Relaxed structures: amorphous SiO2/HfO2 with an oxide layer of 50% Ho and 50% Mo

Each slab has the added oxide between SiO2 below and HfO2 above. Learned potentials melted, quenched and relaxed it. DFT then relaxed only its middle, for up to 12 steps.

A slab (Hf24Ho4Mo4O114Si24), relaxed in r2SCAN:
170
Lattice="10.5 0 0 0 10.5 0 0 0 30" pbc="T T F"
O 6.755 5.609 5.295
O 3.919 6.022 5.285
O 9.316 6.219 5.302
O 10.026 8.776 5.301
O 8.464 3.611 5.469
O 1.366 6.71 5.468
O 8.96 0.891 5.684
Si 8.218 5.173 5.868
Si 10.4 7.28 5.869
O 2.693 2.35 5.982
O 5.055 3.831 6.036
Si 5.292 5.45 5.968
O 0.951 0.298 6.149
Si 9.948 10.167 6.152
Si 2.692 6.386 6.319
Si 8.991 2.382 6.388
O 4.995 1.237 6.676
Si 1.38 1.749 6.747
Si 4.161 2.634 6.654
O 0.071 2.704 6.661
O 3.12 7.67 7.213
O 5.401 6.365 7.335
O 5.299 9.043 7.288
O 2.547 5.173 7.412
O 8.339 5.241 7.487
O 10.437 7.407 7.5
O 9.418 9.768 7.65
O 8.08 2.36 7.742
Si 5.199 0.071 7.802
Si 4.609 7.704 7.87
O 3.86 3.095 8.176
O 1.715 1.569 8.311
O 6.625 0.3 8.51
Si 9.597 8.398 8.5
Si 3.162 4.442 8.74
O 3.906 0.121 8.781
O 8.208 7.57 8.769
Si 8.342 5.941 8.928
Si 7.509 1.546 9.045
Si 2.674 0.909 9.394
O 4.908 7.585 9.451
O 4.338 5.116 9.589
O 6.917 5.612 9.645
O 1.965 4.32 9.878
O 10.404 8.623 9.861
O 6.462 2.396 10.007
O 9.483 5.506 9.979
O 8.703 1.07 10.053
Si 5.461 6.167 10.119
O 1.9 10.347 10.297
O 3.24 2.043 10.387
Si 1.863 4.652 11.472
Si 10.201 8.668 11.468
Si 8.628 0.621 11.647
Si 6.322 2.171 11.615
Si 9.651 5.685 11.585
O 5.448 6.313 11.701
O 8.877 9.524 11.783
Si 2.303 9.917 11.812
O 7.04 0.784 12.031
Si 3.317 2.107 11.973
O 0.261 4.53 11.965
O 2.487 5.996 11.97
O 10.139 7.149 11.971
O 3.539 8.968 11.973
O 4.869 2.311 12.313
O 7.221 3.286 12.329
O 0.889 9.326 12.331
O 2.361 3.361 12.451
O 8.366 5.512 12.532
O 2.587 0.833 12.608
O 9.643 1.482 12.559
Ho 3.996 7.168 12.895
Si 7.743 4.31 13.389
Ho 0.312 2.718 13.772
O 6.454 4.815 14.308
O 8.847 3.77 14.449
O 4.699 0.106 14.467
O 6.025 7.688 14.482
O 3.735 5.705 14.715
O 1.99 8.614 14.671
O 0.886 4.782 14.824
O 1.498 1.023 14.909
O 7.54 0.587 15.24
Mo 6.564 6.314 15.361
Mo 1.286 9.899 15.555
Mo 5.785 0.432 15.717
Mo 2.387 5.134 15.696
O 8.294 6.158 15.825
O 9.997 9.858 15.907
O 10.227 2.529 16.244
O 2.684 3.6 16.527
O 5.354 1.95 16.575
Hf 8.993 4.247 16.572
Hf 8.938 0.976 16.677
O 7.786 2.744 16.901
O 5.715 6.155 16.874
O 2.003 6.348 16.928
O 5.768 9.616 16.917
O 1.987 9.836 17.216
Ho 1.25 2.664 18.03
O 7.734 0.596 18.275
O 10.226 4.376 18.274
O 7.79 4.787 18.286
Hf 6.337 2.656 18.353
O 10.207 0.894 18.48
O 7.655 7.896 18.639
O 5.247 4.333 18.797
O 5.126 7.89 18.809
Ho 1.096 6.055 18.91
O 0.07 8.074 18.868
Hf 6.388 9.576 18.945
O 5.311 0.954 18.958
Hf 6.416 6.206 18.961
Hf 1.052 9.88 19.068
O 2.224 1.205 19.268
O 2.231 4.083 19.264
O 7.66 2.674 19.96
Hf 8.959 4.395 20.126
O 2.64 9.411 20.148
Hf 8.917 0.998 20.182
O 2.698 6.365 20.217
Hf 8.988 7.913 20.196
Hf 3.851 0.823 20.288
Hf 3.834 4.503 20.255
Hf 3.899 7.89 20.345
O 7.838 9.707 20.422
O 7.8 6.128 20.457
O 10.124 2.695 20.685
O 5.164 6.142 20.723
O 10.256 6.062 20.659
O 5.126 9.654 20.738
O 10.329 9.856 20.723
O 4.595 2.667 20.778
O 3.834 0.924 22.381
O 9.084 0.93 22.378
O 3.838 4.425 22.381
O 9.087 4.431 22.38
O 3.839 7.93 22.384
O 9.091 7.923 22.381
O 1.109 0.924 22.574
O 6.358 0.926 22.577
O 1.113 4.425 22.576
O 6.362 4.426 22.575
O 1.117 7.924 22.575
O 6.365 7.923 22.577
Hf 5.244 2.676 22.864
Hf 10.495 2.675 22.862
Hf 5.248 6.175 22.865
Hf 10.497 6.176 22.865
Hf 5.245 9.674 22.866
Hf 10.497 9.673 22.861
Hf 2.58 0.923 23.963
Hf 7.829 0.925 23.962
Hf 2.58 4.422 23.965
Hf 7.832 4.425 23.964
Hf 2.583 7.924 23.966
Hf 7.834 7.924 23.965
O 3.871 2.674 24.333
O 9.122 2.678 24.331
O 3.875 6.172 24.334
O 9.125 6.175 24.337
O 3.875 9.676 24.338
O 9.124 9.677 24.329
O 1.431 2.672 24.391
O 6.681 2.677 24.392
O 1.433 6.175 24.395
O 6.685 6.175 24.394
O 1.432 9.673 24.39
O 6.683 9.674 24.391

A slab (Hf24Ho4Mo4O114Si24), relaxed in r2SCAN:
170
Lattice="10.5 0 0 0 10.5 0 0 0 30" pbc="T T F"
O 10.09 9.16 5.215
O 9.346 1.275 5.299
O 10.116 6.56 5.284
O 9.196 4.045 5.43
O 2.081 8.043 5.524
Si 0.441 7.893 5.796
O 7.469 5.895 5.965
Si 9.2 10.285 5.99
Si 9.087 5.543 6.075
O 4.703 9.292 6.114
O 7.614 9.796 6.087
Si 9.341 2.633 6.219
O 5.853 1.203 6.281
O 4.55 5.86 6.271
Si 3.198 8.731 6.596
Si 6.062 10.117 6.626
O 5.995 3.833 6.742
Si 6.083 5.442 6.738
O 0.166 2.857 7.121
Si 6.465 2.39 7.224
O 8.076 2.392 7.199
O 2.293 9.936 7.19
O 0.282 7.858 7.437
O 10.027 10.475 7.396
O 1.754 5.787 7.539
Si 3.392 6.002 7.472
O 9.614 5.577 7.652
O 3.493 7.612 7.749
Si 1.002 10.329 8.09
O 6.267 6.156 8.181
Si 0.398 6.431 8.248
O 6.15 9.936 8.242
O 3.85 4.76 8.442
O 1.461 1.271 8.671
O 6.029 2.026 8.741
Si 0.568 2.601 8.663
O 1.444 3.803 9.242
Si 6.301 0.574 9.409
O 1.061 9.377 9.424
O 9.751 2.353 9.553
Si 2.95 4.171 9.7
Si 6.347 6.134 9.789
O 0.348 6.793 9.792
O 7.802 0.518 10.004
O 3.639 2.829 10.274
O 6.045 4.598 10.29
O 5.247 7.218 10.364
O 7.77 6.486 10.528
Si 0.654 8.247 10.493
O 5.16 0.594 10.571
Si 8.834 1.623 10.652
O 2.73 5.337 10.778
O 7.903 2.799 11.241
Si 4.38 1.831 11.291
O 9.864 8.782 11.275
Si 6.707 3.801 11.548
O 1.918 7.855 11.494
O 9.748 0.86 11.737
Si 5.044 7.634 11.936
Si 2.47 6.346 12.012
O 5.503 2.797 12.126
Si 7.806 6.432 12.191
O 3.489 1.312 12.518
Si 9.637 9.895 12.481
O 7.246 4.926 12.571
O 3.977 6.6 12.576
O 6.565 7.487 12.556
O 4.633 9.066 12.552
O 0.043 3.616 12.857
O 9.066 6.813 13.042
O 1.473 5.848 13.139
O 8.191 9.798 13.163
O 0.399 9.592 13.478
Ho 2.705 9.912 13.562
Ho 6.382 9.295 14.075
Ho 4.525 2.476 14.249
O 5.059 4.638 14.155
O 2.621 3.441 14.322
Mo 0.862 3.916 14.306
Ho 0.179 7.253 14.347
O 2.383 8.051 14.678
O 4.549 0.222 14.801
O 5.972 7.219 14.958
O 0.262 5.291 15.28
O 6.94 1.578 15.421
O 0.293 2.513 15.374
Mo 5.163 5.765 15.46
O 2.081 0.121 15.703
O 7.536 9.494 16.029
O 3.493 6.177 16.117
Si 2.858 7.721 16.174
O 9.271 7.643 16.367
O 4.693 2.386 16.553
O 6.041 4.828 16.645
Hf 3.893 0.509 16.724
Hf 0.714 1.117 16.671
Mo 7.426 0.656 16.784
O 4.038 8.653 16.775
O 9.181 0.937 16.931
O 1.592 7.813 17.166
O 6.472 7.529 17.478
O 5.681 10.361 17.496
O 2.232 2.022 17.55
Mo 8.162 8.02 17.648
Hf 5.678 3.34 18.149
O 7.022 1.685 18.418
O 0.625 10.409 18.536
O 7.906 9.608 18.615
O 0.796 4.413 18.677
O 4.048 4.712 18.673
Hf 5.159 8.726 18.688
O 3.46 10.159 18.681
O 7.194 4.385 18.823
Hf 1.768 8.715 18.948
Hf 2.45 3.434 18.971
O 8.621 6.916 18.992
O 4.432 2.301 19.433
O 3.503 7.657 19.375
O 0.666 7.45 19.893
O 5.865 7.137 19.971
O 9.154 1.83 20.121
Hf 7.683 0.524 20.172
Hf 0.387 5.58 20.208
Hf 7.367 5.668 20.209
O 1.964 1.991 20.34
Hf 4.153 5.943 20.294
Hf 3.701 0.737 20.362
Hf 0.275 0.766 20.357
O 5.588 10.125 20.472
O 2.29 4.854 20.747
O 9.144 4.855 20.834
O 2.07 9.896 20.811
O 9.214 9.896 20.834
O 5.641 4.695 20.877
O 0.408 0.622 22.436
O 3.919 0.617 22.441
O 7.419 0.621 22.438
O 0.403 5.87 22.433
O 3.919 5.867 22.435
O 7.407 5.872 22.436
O 0.408 3.346 22.627
O 3.911 3.341 22.625
O 7.409 3.345 22.629
O 0.414 8.597 22.623
O 3.916 8.594 22.628
O 7.415 8.595 22.633
Hf 2.16 4.46 22.914
Hf 5.66 4.464 22.919
Hf 9.158 4.465 22.917
Hf 2.165 9.712 22.92
Hf 5.667 9.712 22.922
Hf 9.164 9.716 22.92
Hf 0.409 1.879 24.018
Hf 3.912 1.879 24.02
Hf 7.412 1.879 24.02
Hf 0.411 7.13 24.013
Hf 3.913 7.126 24.017
Hf 7.413 7.127 24.021
O 2.162 0.588 24.387
O 5.668 0.589 24.391
O 9.165 0.588 24.394
O 2.16 3.028 24.445
O 5.657 3.03 24.448
O 9.159 3.031 24.447
O 2.161 5.837 24.379
O 5.662 5.837 24.393
O 9.158 5.838 24.389
O 2.162 8.277 24.445
O 9.167 8.28 24.447
O 5.662 8.279 24.45

A slab (Hf24Ho4Mo4O114Si24), relaxed in r2SCAN:
170
Lattice="10.5 0 0 0 10.5 0 0 0 30" pbc="T T F"
O 8.869 8.301 5.269
O 10.175 5.834 5.391
O 0.759 0.532 5.527
O 6.502 7.397 5.516
O 6.655 10.052 5.519
O 0.396 3.266 5.572
O 6.299 2.237 5.656
O 8.28 4 5.671
O 0.887 8.255 5.831
Si 7.415 8.677 5.914
Si 10.03 7.358 5.957
Si 9.808 4.388 6.065
O 5.803 4.938 6.068
Si 6.811 3.659 6.262
Si 0.844 1.93 6.377
Si 6.358 0.833 6.5
Si 0.954 9.727 6.512
Si 6.037 6.415 6.712
O 2.39 1.992 6.94
O 4.859 0.7 7.217
O 2.43 9.941 7.18
O 7.738 0.859 7.399
O 4.779 7.23 7.354
O 9.678 7.114 7.52
O 10.159 9.803 7.534
O 10.222 1.77 7.577
O 7.6 8.695 7.556
Si 3.263 0.778 7.651
O 9.866 4.404 7.68
O 6.827 3.411 7.859
O 7.197 6.24 7.87
Si 9.21 0.554 8.046
Si 8.287 7.394 8.289
O 2.878 5.903 8.421
O 4.265 3.652 8.678
Si 3.914 7.117 8.697
Si 5.789 3.241 9.027
O 1.551 3.739 9.121
Si 10.465 4.236 9.177
O 3.427 8.556 9.247
O 3.142 0.706 9.265
Si 2.972 4.497 9.26
O 5.836 1.696 9.486
O 9.094 0.325 9.624
O 8.372 7.654 9.836
O 9.501 3.208 10.009
O 4.832 6.533 9.964
O 0.006 5.586 10.086
O 6.357 4.152 10.212
Si 3.406 9.881 10.189
Si 5.8 1.026 10.941
O 3.286 4.749 10.9
O 4.861 10.216 10.905
Si 8.798 0.249 11.206
O 7.235 0.582 11.409
Si 4.407 5.929 11.422
Si 8.304 7.805 11.44
O 2.367 9.728 11.381
Si 9.325 3.045 11.636
Si 10.451 5.718 11.743
Si 6.326 3.729 11.76
O 9.012 9.248 11.781
O 9.6 1.464 11.945
O 5.367 2.339 11.914
O 6.737 7.768 11.902
O 9.063 6.537 12.066
O 7.824 3.419 12.172
O 10.329 4.138 12.275
O 5.369 4.897 12.363
O 1.173 6.415 12.415
O 4.053 7.096 12.45
Ho 3.345 3.16 13.001
Si 2.539 10.125 12.992
O 2.599 1.224 13.063
Mo 5.59 8.489 13.265
O 4.075 9.511 13.444
O 6.752 9.713 13.668
O 1.594 9.217 13.858
Ho 2.2 7.146 14.128
O 2.721 4.851 14.192
O 5.782 7.524 14.674
O 4.435 3.145 14.815
O 8.258 3.38 14.965
O 8.525 7.045 15.336
O 8.083 0.712 15.731
Ho 7.758 9.097 15.662
Mo 3.789 4.556 15.754
O 3.604 6.522 15.86
O 0.86 7.208 15.908
Mo 8.201 2.379 16.329
O 9.965 4.975 16.513
O 5.385 4.958 16.56
Mo 9.784 6.755 16.551
O 2.697 3.959 16.997
O 6.219 8.736 17.016
O 9.398 8.802 17.073
Hf 5.16 7.038 17.193
O 9.67 2.62 17.351
O 6.868 2.93 17.392
O 6.616 6.388 18.424
O 9.384 6.46 18.367
Hf 9.789 4.343 18.537
O 4.173 8.08 18.621
O 1.083 0.24 18.844
O 8.101 0.436 18.803
O 4.47 2.981 18.832
Hf 6.095 4.268 18.816
O 4.293 5.562 18.799
Hf 9.737 9.574 18.884
O 4.373 0.127 19.037
O 1.095 5.129 18.966
Hf 2.874 4.185 19.141
Ho 6.348 9.447 19.163
O 0.829 8.245 19.272
O 8.032 4.511 19.354
Hf 2.677 9.391 19.386
O 8.429 8.424 19.777
O 9.901 2.717 20.012
Hf 7.83 6.551 20.208
Hf 4.579 1.58 20.345
O 6.389 2.707 20.254
Hf 8.052 1.617 20.418
O 2.545 2.648 20.374
Hf 1.06 6.623 20.436
Hf 0.926 1.447 20.457
Hf 4.514 6.834 20.456
O 6.128 7.917 20.648
O 6.069 5.359 20.829
O 2.787 7.941 20.777
O 2.667 0.165 20.937
O 9.752 0.207 20.877
O 6.293 0.326 20.898
O 2.756 5.389 20.875
O 9.749 5.791 20.883
O 0.964 1.374 22.531
O 4.468 1.369 22.53
O 7.972 1.373 22.534
O 0.968 6.625 22.543
O 4.47 6.62 22.54
O 7.975 6.622 22.538
O 0.971 4.098 22.739
O 4.467 4.093 22.728
O 7.972 4.096 22.733
O 0.972 9.345 22.731
O 4.473 9.343 22.725
O 7.976 9.345 22.728
Hf 2.72 5.211 23.026
Hf 6.22 5.211 23.02
Hf 9.722 5.214 23.027
Hf 2.722 10.46 23.01
Hf 6.224 10.46 23.014
Hf 9.723 10.464 23.017
Hf 0.969 2.622 24.121
Hf 4.468 2.622 24.116
Hf 7.97 2.625 24.12
Hf 0.972 7.878 24.126
Hf 4.473 7.876 24.12
Hf 7.974 7.876 24.121
O 2.718 1.329 24.482
O 6.219 1.329 24.487
O 9.72 1.332 24.491
O 6.216 3.771 24.543
O 2.722 6.583 24.497
O 6.225 6.58 24.491
O 9.721 6.584 24.501
O 2.725 9.025 24.544
O 6.223 9.023 24.542
O 9.723 9.027 24.548
O 2.722 3.771 24.553
O 9.719 3.773 24.553

A slab (Hf24Ho4Mo4O114Si24), relaxed in r2SCAN:
170
Lattice="10.5 0 0 0 10.5 0 0 0 30" pbc="T T F"
O 4.819 0.511 5.312
O 2.461 5.691 5.476
O 5.513 8.206 5.464
O 2.208 0.648 5.64
O 7.657 6.452 5.617
O 1.726 8.403 5.579
O 7.354 10.024 5.58
O 10.147 10.12 5.552
O 3.628 3.132 5.666
O 5.112 5.533 5.653
O 10.402 6.494 5.846
Si 5.764 9.775 5.908
Si 3.611 1.467 5.989
Si 3.704 4.766 6.079
Si 6.106 6.777 6.056
Si 1.471 6.856 6.114
Si 1.202 9.896 6.059
Si 8.765 9.824 6.397
Si 8.962 6.721 6.588
O 8.879 8.307 6.993
O 5.441 9.821 7.515
O 8.666 0.412 7.587
O 3.866 1.414 7.589
O 8.414 3.063 7.734
O 3.632 4.993 7.699
O 1.766 6.825 7.723
O 6.324 6.992 7.662
O 1.096 9.805 7.663
O 8.94 5.704 7.868
Si 5.03 0.634 8.406
Si 7.987 1.631 8.383
O 6.371 1.542 8.456
Si 3.048 6.274 8.544
Si 8.961 4.293 8.664
O 4.09 7.516 8.742
O 0.04 3.918 9.025
Si 5.663 7.434 9.062
O 10.492 7.877 9.207
Si 0.902 9.175 9.151
O 7.771 4.372 9.741
O 6.545 8.607 9.664
O 4.498 0.353 9.867
O 8.433 1.571 9.99
O 2.635 5.762 10.003
Ho 8.617 8.333 10.028
O 2.283 9.108 10.013
O 5.79 6.137 10.066
O 10.437 10.197 10.089
Si 0.46 3.844 10.654
Si 7.076 5.462 10.709
O 5.355 2.568 11.108
O 1.639 2.946 11.138
O 8.285 6.472 11.11
Si 4.729 1.06 11.297
O 0.547 5.337 11.41
Si 8.738 2.073 11.508
O 9.533 3.499 11.469
Si 2.13 5.88 11.542
Si 2.464 8.86 11.615
Si 10.427 10.232 11.723
O 1.905 7.405 11.999
O 9.199 9.139 12.034
O 5.872 0.172 12.079
O 6.713 4.69 12.082
O 4.027 8.809 12.069
O 3.428 1.068 12.184
O 9.812 1.108 12.244
O 1.344 9.829 12.346
Si 6.124 3.178 12.432
O 7.528 2.324 12.531
O 2.954 5.032 12.567
O 6.75 8.349 12.658
Si 5.427 9.28 12.741
Ho 9.172 5.421 12.946
Ho 2.952 2.962 13
Si 8.234 8.639 13.329
O 5.115 3.107 13.637
O 8.839 7.26 13.822
O 5.143 9.372 14.37
O 7.696 4.761 14.532
O 8.212 9.728 14.482
O 5.059 5.862 14.665
O 0.009 5.463 14.877
O 1.869 2.303 14.953
O 2.374 9.465 15.237
O 9.583 2.657 15.49
Mo 6.445 5.527 15.536
Mo 3.947 9.481 15.768
Mo 0.687 2.278 16.235
O 6.914 7.131 16.218
Ho 8.05 9.041 16.454
O 0.335 0.545 16.617
O 4.315 0.479 16.638
Mo 10.377 5.512 16.605
O 7.095 0.836 16.719
Hf 7.851 2.64 16.71
O 6.118 4.07 16.677
O 9.801 7.336 16.839
O 1 4.062 16.902
O 4.227 8.191 16.967
O 8.849 4.791 17.072
O 9.231 2.14 18.133
O 1.484 2.078 18.163
O 1.085 6.186 18.198
Hf 5.595 0.762 18.311
O 4.036 5.792 18.313
O 6.615 9.201 18.266
O 9.246 9.543 18.324
O 6.773 2.619 18.515
O 1.361 9.424 18.509
O 6.532 5.946 18.619
Hf 0.101 0.634 18.74
Hf 5.237 7.559 18.708
Hf 0.077 7.878 18.668
O 4.27 2.278 18.794
Hf 5.262 4.181 18.815
O 4.29 9.979 19.218
Hf 2.525 5.84 19.793
Hf 2.497 2.604 19.866
O 9.012 7.522 19.878
Hf 7.85 9.421 19.934
Hf 8.157 2.454 20.004
O 9.03 4.227 20
O 3.738 7.564 20.047
Hf 2.675 9.318 20.021
Hf 7.906 5.809 20.056
O 6.622 0.631 20.233
O 3.761 4.234 20.198
O 9.227 0.678 20.288
O 1.55 0.714 20.378
O 1.316 4.163 20.356
O 1.262 7.635 20.4
O 6.505 7.791 20.445
O 6.492 4.171 20.48
O 2.454 2.422 22.057
O 7.707 2.423 22.075
O 2.45 5.921 22.057
O 7.702 5.926 22.075
O 2.456 9.435 22.058
O 7.711 9.432 22.076
O 5.181 2.425 22.267
O 10.425 2.422 22.262
O 5.176 5.926 22.261
O 10.422 5.921 22.258
O 5.182 9.427 22.267
O 10.428 9.424 22.263
Hf 1.042 0.674 22.544
Hf 1.038 4.173 22.541
Hf 1.037 7.673 22.54
Hf 6.296 0.676 22.561
Hf 6.292 4.175 22.557
Hf 6.292 7.676 22.558
Hf 3.701 2.424 23.648
Hf 3.7 5.924 23.646
Hf 3.704 9.428 23.646
Hf 8.959 2.42 23.658
Hf 8.956 5.921 23.657
Hf 8.961 9.423 23.658
O 2.411 0.679 24.019
O 7.665 0.675 24.037
O 2.407 4.176 24.014
O 7.661 4.174 24.031
O 2.408 7.676 24.009
O 7.662 7.675 24.032
O 4.851 0.674 24.08
O 10.108 0.672 24.078
O 4.847 4.177 24.075
O 10.104 4.171 24.076
O 4.847 7.675 24.077
O 10.104 7.669 24.073

A slab (Hf24Ho4Mo4O114Si24), relaxed in r2SCAN:
170
Lattice="10.5 0 0 0 10.5 0 0 0 30" pbc="T T F"
O 3.032 5.545 5.282
O 1.016 7.548 5.316
O 3.666 2.724 5.359
O 10.329 9.98 5.507
O 8.821 7.913 5.583
O 4.324 0.111 5.743
O 6.169 8.656 5.707
O 1.853 0.997 5.89
O 6.963 6.157 5.947
O 3.54 8.05 5.944
O 9.912 2.078 6.003
Si 3.625 4.202 6.048
Si 2.386 6.914 5.964
Si 10.304 8.427 5.985
Si 3.38 1.358 6.21
Si 0.332 0.782 6.326
Si 7.364 7.682 6.25
Si 4.714 9.126 6.288
O 7.902 3.769 6.435
O 5.187 4.408 6.416
O 10.488 4.592 6.727
Si 6.7 4.818 6.793
Si 9.413 3.357 6.871
O 2.556 3.998 7.272
O 1.871 6.428 7.448
O 10.494 8.426 7.616
Si 1.29 4.928 7.683
O 3.558 1.579 7.817
O 7.48 7.823 7.85
O 0.295 0.471 7.929
O 4.841 9.188 7.889
O 9.469 2.91 8.431
O 6.757 5.049 8.404
Si 10.331 9.633 8.705
O 4.723 3.605 9.031
Si 4.221 2.063 9.191
O 0.801 4.662 9.198
O 8.8 9.709 9.174
Si 7.749 8.476 9.318
Si 5.12 9.854 9.322
O 5.41 0.955 9.378
Si 10.278 3.497 9.728
Si 5.96 4.428 9.657
O 6.407 9.1 9.931
O 0.853 9.332 9.908
O 3.815 9.541 10.211
O 3.19 1.877 10.428
O 0.647 2.313 10.36
O 6.744 3.322 10.517
O 5.48 5.718 10.473
O 8.374 7.508 10.488
O 9.431 4.104 10.959
Si 1.847 1.867 11.318
Si 1.024 9.419 11.502
Si 3.842 9.075 11.761
O 1.288 0.465 11.94
O 7.98 1.364 11.93
Si 6.981 2.593 11.95
Si 4.98 6.202 11.931
O 4.719 7.769 11.878
Si 8.919 7.614 12.02
O 3.523 5.383 12.112
O 2.3 8.643 12.108
O 10.154 8.774 12.12
Si 9.087 4.499 12.495
O 9.364 6.123 12.517
O 2.15 2.849 12.586
O 4.457 10.27 12.619
O 5.564 2.181 12.665
O 7.606 3.855 12.835
O 6.012 5.897 13.062
O 8.038 8.234 13.205
Mo 2.85 4.34 13.465
Ho 8.426 10.454 13.473
Si 5.152 0.878 13.595
O 9.876 3.739 13.709
O 1.529 5.022 14.249
O 6.477 0.262 14.315
O 3.619 6.748 14.465
O 4.071 4.009 14.65
O 4.083 1.24 14.726
O 8.589 1.698 15.041
Ho 6.012 5.196 15.016
O 8.316 5.369 14.997
O 0.776 7.612 15.02
Ho 9.089 7.448 15.201
Mo 8.761 3.518 15.302
Mo 2.521 7.72 15.392
O 3.022 9.417 15.389
O 8.725 9.61 15.498
O 7.043 3.509 16.018
Hf 4.238 0.29 16.486
Hf 7.478 0.258 16.547
O 9.817 3.497 16.685
O 5.835 9.403 16.651
O 5.952 6.342 16.751
O 5.773 1.421 16.936
O 2.825 7.291 17.078
O 8.566 7.423 17.244
O 3.084 2.021 17.374
Hf 6.3 7.805 17.895
O 8.131 1.637 18.096
Ho 6.237 3.106 18.186
O 7.843 9.635 18.356
O 3.732 9.916 18.356
O 1.104 4.141 18.54
O 4.093 4.096 18.576
O 8.036 4.249 18.615
O 0.747 6.958 18.573
O 0.699 9.404 18.64
O 0.88 1.749 18.785
Mo 2.553 2.935 18.782
Hf 9.635 2.92 18.802
Hf 9.481 8.063 18.891
Hf 2.457 8.184 18.912
O 4.622 7.254 19.074
O 7.383 7.216 19.497
O 5.961 1.511 19.77
Hf 7.711 0.36 19.972
Hf 0.632 0.243 20.106
Hf 4.436 0.182 20.118
O 3.034 1.77 20.073
Hf 0.846 5.594 20.079
Hf 4.217 5.552 20.092
Hf 7.936 5.483 20.166
O 9.41 1.49 20.283
O 9.624 6.676 20.389
O 2.514 6.779 20.369
O 9.706 4.162 20.525
O 6.029 4.615 20.477
O 9.458 9.49 20.538
O 2.55 4.262 20.573
O 2.514 9.594 20.577
O 6.058 9.576 20.573
O 0.796 0.186 22.228
O 4.303 0.188 22.223
O 7.806 0.182 22.232
O 0.792 5.434 22.229
O 4.302 5.433 22.225
O 7.798 5.432 22.228
O 0.796 2.909 22.417
O 4.299 2.912 22.418
O 7.797 2.905 22.417
O 0.801 8.161 22.42
O 4.304 8.163 22.408
O 7.806 8.158 22.42
Hf 2.547 4.029 22.71
Hf 6.05 4.029 22.712
Hf 9.546 4.028 22.71
Hf 2.553 9.28 22.706
Hf 6.057 9.281 22.706
Hf 9.553 9.281 22.717
Hf 0.799 1.444 23.809
Hf 4.301 1.446 23.807
Hf 7.799 1.444 23.813
Hf 0.797 6.695 23.809
Hf 4.3 6.698 23.802
Hf 7.8 6.693 23.81
O 2.555 0.156 24.174
O 6.051 0.157 24.176
O 9.554 0.156 24.189
O 2.548 2.597 24.237
O 6.048 2.598 24.241
O 9.547 2.596 24.238
O 2.548 5.409 24.174
O 6.051 5.407 24.18
O 9.548 5.404 24.18
O 2.554 7.848 24.231
O 6.048 7.848 24.232
O 9.55 7.846 24.245
